Relaxed surfaces of YRuO4 (P21/c)

Miller indices refer to the conventional cell with roughly a = 7.6 Å, b = 5.3 Å, c = 7.4 Å, beta = 99.5°. A slab's termination, or an adsorbate's site, needn't be the most stable one. Unless it was free, the lattice is the bulk crystal's, which may come from another functional.

A (012) slab (192 O, 48 Ru and 48 Y atoms), relaxed in r2SCAN with the first 100 atoms held:
288
Lattice="12.9092 0 0 -1.3701 14.8257 0 0 0 33.4335" pbc="T T F"
O 2.408 3.964 13.65
O 1.723 11.377 13.65
O 0.99 1.44 13.783
O 0.305 8.853 13.783
O 4.898 5.516 14.224
O 4.213 12.929 14.224
O 11.209 2.156 14.326
O 10.524 9.569 14.326
O 8.905 0.258 14.436
O 8.22 7.671 14.436
O 6.445 1.347 14.473
O 11.723 4.949 14.47
O 5.76 8.76 14.473
O 11.038 12.362 14.47
Ru 4.042 3.78 14.717
Ru 3.357 11.193 14.717
Ru 10.31 3.763 14.846
O 1.936 7.086 14.819
Ru 9.625 11.176 14.846
O 1.251 14.498 14.819
Y 0.959 5.09 15.004
Y 0.274 12.503 15.004
O 3.447 2.035 15.228
O 8.513 2.967 15.205
Y 7.136 5.064 15.196
Y 4.139 7.351 15.238
O 2.762 9.448 15.228
O 7.828 10.38 15.205
Y 6.451 12.477 15.196
Y 3.454 14.764 15.238
Y 10.316 7.325 15.43
Y 9.631 14.738 15.43
Ru 1.65 1.24 15.588
O 9.339 5.33 15.614
Ru 0.965 8.652 15.588
O 8.654 12.742 15.614
Ru 7.918 1.222 15.716
Ru 7.233 8.635 15.716
O 0.237 0.053 15.963
O 5.515 3.655 15.96
O 3.055 4.745 15.998
O -0.448 7.466 15.963
O 4.83 11.068 15.96
O 2.37 12.157 15.998
O 0.751 2.846 16.107
O 0.066 10.259 16.107
O 6.377 6.9 16.209
O 5.692 14.312 16.209
O 10.97 3.563 16.65
O 10.285 10.976 16.65
O 9.552 1.038 16.783
O 8.867 8.451 16.783
O 0.551 5.114 17.224
O -0.134 12.527 17.224
O 6.862 1.754 17.326
O 6.177 9.167 17.326
O 3.873 7.269 17.436
O 3.188 14.682 17.436
O 2.098 0.946 17.473
O 7.376 4.547 17.47
O 1.413 8.358 17.473
O 6.691 11.96 17.47
Ru -0.305 3.378 17.717
Ru -0.99 10.791 17.717
Ru 5.963 3.361 17.846
O 10.498 6.684 17.819
Ru 5.278 10.774 17.846
O 9.813 14.097 17.819
Y 9.522 4.688 18.004
Y 8.836 12.101 18.004
O 12.009 1.633 18.228
O 4.166 2.566 18.205
Y 2.789 4.663 18.196
Y -0.208 6.949 18.238
O 11.324 9.046 18.228
O 3.481 9.978 18.205
Y 2.104 12.075 18.196
Y -0.893 14.362 18.238
Y 5.969 6.924 18.43
Y 5.284 14.336 18.43
Ru 10.212 0.838 18.588
O 4.992 4.928 18.614
Ru 9.527 8.251 18.588
O 4.307 12.341 18.614
Ru 3.571 0.821 18.716
Ru 2.886 8.234 18.716
O 1.168 3.253 18.96
O 11.617 4.343 18.998
O 8.115 7.064 18.963
O 0.483 10.666 18.96
O 10.932 11.756 18.998
O 7.43 14.477 18.963
O 9.314 2.445 19.107
O 8.629 9.858 19.107
O 2.03 6.498 19.209
O 1.345 13.911 19.209
O 6.623 3.161 19.65
O 5.938 10.574 19.65
O 5.205 0.636 19.783
O 4.52 8.049 19.783
O 11.121 4.881 7.741
O 10.436 12.294 7.741
O 0.749 6.12 8.125
O 0.064 13.533 8.125
O 7.477 5.491 8.309
O 6.792 12.904 8.309
O 6.785 2.766 8.447
O 6.1 10.178 8.447
O 4.545 0.798 8.479
O 2.063 2.122 8.55
O 3.86 8.211 8.479
O 1.378 9.535 8.55
O 11.258 0.528 8.752
Ru -0.317 4.694 8.799
O 10.573 7.941 8.752
Ru -1.002 12.107 8.799
Ru 6.154 4.371 8.961
Y 9.55 5.914 9.008
Ru 5.469 11.784 8.961
Y 8.865 13.327 9.008
O 4.242 3.698 9.081
O 3.557 11.111 9.081
Y 0.603 0.591 9.215
Y 2.929 5.866 9.243
Y -0.082 8.004 9.215
Y 2.244 13.278 9.244
O 12.078 2.874 9.276
O 11.393 10.286 9.276
Y 6.663 0.699 9.471
Y 5.978 8.112 9.471
Ru 3.566 1.941 9.554
O 5.138 6.06 9.561
Ru 2.881 9.354 9.554
O 4.453 13.473 9.561
Ru 10.427 1.957 9.715
Ru 9.742 9.37 9.715
O 8.918 0.76 9.821
O 8.233 8.173 9.821
O 1.243 4.491 10.025
O 11.771 5.828 10.011
O 0.558 11.904 10.025
O 11.085 13.24 10.011
O 9.452 3.588 10.071
O 8.767 11.001 10.071
O 2.696 0.2 10.203
O 2.011 7.613 10.203
O 6.765 4.374 10.713
O 6.08 11.786 10.713
O 5.282 1.831 10.79
O 4.597 9.244 10.79
O 9.283 5.882 11.193
O 8.598 13.294 11.193
O 2.605 2.529 11.349
O 1.92 9.942 11.349
O 0.303 0.71 11.402
O 3.166 5.35 11.432
O -0.382 8.123 11.402
O 2.481 12.762 11.432
O 10.693 1.717 11.539
O 10.008 9.13 11.539
O 6.927 0.063 11.748
Ru 8.428 4.129 11.729
O 6.242 7.476 11.748
Ru 7.743 11.542 11.729
Ru 1.74 4.131 11.82
Ru 1.055 11.544 11.82
Y 5.269 5.491 12.016
Y 4.584 12.904 12.016
Y 9.092 0.229 12.236
O 7.805 2.403 12.221
O -0.093 3.371 12.218
Y 11.509 5.477 12.223
Y 8.407 7.642 12.236
O 7.12 9.816 12.221
O -0.778 10.784 12.218
Y 10.824 12.89 12.223
Y 2.432 0.313 12.412
Y 1.747 7.725 12.412
Ru 5.957 1.647 12.552
O 0.772 5.739 12.635
Ru 5.272 9.06 12.552
O 0.087 13.152 12.635
Ru 12.28 1.623 12.745
Ru 11.595 9.035 12.745
O 4.578 0.437 12.963
O 9.888 4.039 12.951
O 7.453 5.187 12.977
O 3.893 7.85 12.963
O 9.203 11.451 12.951
O 6.768 12.6 12.977
O 5.106 3.257 13.106
O 4.421 10.67 13.106
O 10.722 7.292 13.215
O 10.037 14.705 13.215
O 9.115 4.722 20.219
O 8.43 12.134 20.219
O 2.507 1.344 20.327
O 1.822 8.757 20.327
O 10.635 0.562 20.482
O 3.036 4.163 20.47
O -0.525 6.827 20.457
O 9.95 7.975 20.482
O 2.35 11.576 20.47
O -1.21 14.24 20.457
Ru 8.242 2.978 20.688
Ru 7.557 10.391 20.688
O 6.156 6.275 20.799
O 5.471 13.688 20.799
Ru 1.656 2.953 20.881
Ru 0.971 10.366 20.881
Y 5.181 4.288 21.021
Y 4.496 11.701 21.022
O 7.706 1.23 21.215
O -0.192 2.197 21.212
Y 11.431 4.372 21.197
Y 8.329 6.536 21.211
O 7.021 8.643 21.215
O -0.877 9.61 21.212
Y 10.746 11.785 21.198
Y 7.643 13.949 21.211
Y 1.659 6.523 21.417
Y 0.974 13.935 21.418
Ru 5.873 0.47 21.614
Ru 5.188 7.883 21.614
Ru 12.094 0.472 21.704
O 0.686 4.538 21.685
Ru 11.409 7.884 21.704
O 0.001 11.951 21.685
O 9.829 2.883 21.895
O 9.144 10.296 21.895
O 7.31 3.891 22.032
O 3.762 6.664 22.002
O 6.625 11.303 22.032
O 3.077 14.077 22.002
O 5.008 2.071 22.084
O 4.323 9.484 22.084
O 10.554 6.132 22.241
O 9.869 13.545 22.241
O 2.331 2.769 22.643
O 1.646 10.182 22.643
O 0.848 0.227 22.72
O 0.163 7.64 22.72
O 4.917 4.4 23.23
O 4.232 11.813 23.23
O 6.37 0.109 23.408
O 11.07 1.013 23.362
O 8.067 6.186 23.423
O 5.685 7.522 23.408
O 10.385 8.425 23.362
O 7.382 13.599 23.423
O 11.604 3.841 23.612
O 10.919 11.254 23.612
Ru 10.095 2.644 23.718
Ru 9.41 10.056 23.718
Ru 4.047 2.66 23.88
O 1.79 5.954 23.873
Ru 3.362 10.073 23.88
O 1.105 13.367 23.873
Y 0.95 3.902 23.963
Y 0.265 11.315 23.963
O 8.444 1.727 24.158
Y 7.01 4.009 24.218
Y 3.999 6.148 24.19
O 7.759 9.14 24.158
Y 6.325 11.422 24.218
Y 3.314 13.561 24.19
O 3.371 0.903 24.353
Y 10.287 6.099 24.426
O 2.686 8.316 24.353
Y 9.602 13.512 24.426
Ru 1.459 0.229 24.472
Ru 0.774 7.642 24.473
Ru 7.245 7.32 24.635
Ru 6.56 14.733 24.635
O 9.264 4.072 24.681
O 8.579 11.485 24.681
O 5.55 2.479 24.884
O 4.865 9.892 24.884
O 0.828 1.835 24.986
O 3.068 3.803 24.954
O 0.143 9.248 24.986
O 2.383 11.216 24.954
O -0.549 6.522 25.124
O -1.234 13.935 25.124
O 6.179 5.893 25.309
O 5.494 13.306 25.309
O 8.716 7.133 25.693
O 8.031 14.546 25.693
